Relaxed crystal structures

YZr2Sn (P4/mmm), relaxed in r2SCAN:
{"group": "P4/mmm", "cell": {"a": 4.584, "c": 4.582}, "sites": [["Sn", "1a", 0, 0, 0], ["Y", "1c", 0.5, 0.5, 0], ["Zr", "2e", 0, 0.5, 0.5]]}

YZr2In (Cmcm), relaxed in r2SCAN:
{"group": "Cmcm", "cell": {"a": 4.182, "b": 21.706, "c": 4.584}, "sites": [["Y", "4c", 0, 0.1923, 0.25], ["Zr", "4c", 0, 0.5518, 0.25], ["Zr", "4c", 0, 0.9478, 0.25], ["In", "4c", 0, 0.3409, 0.25]]}
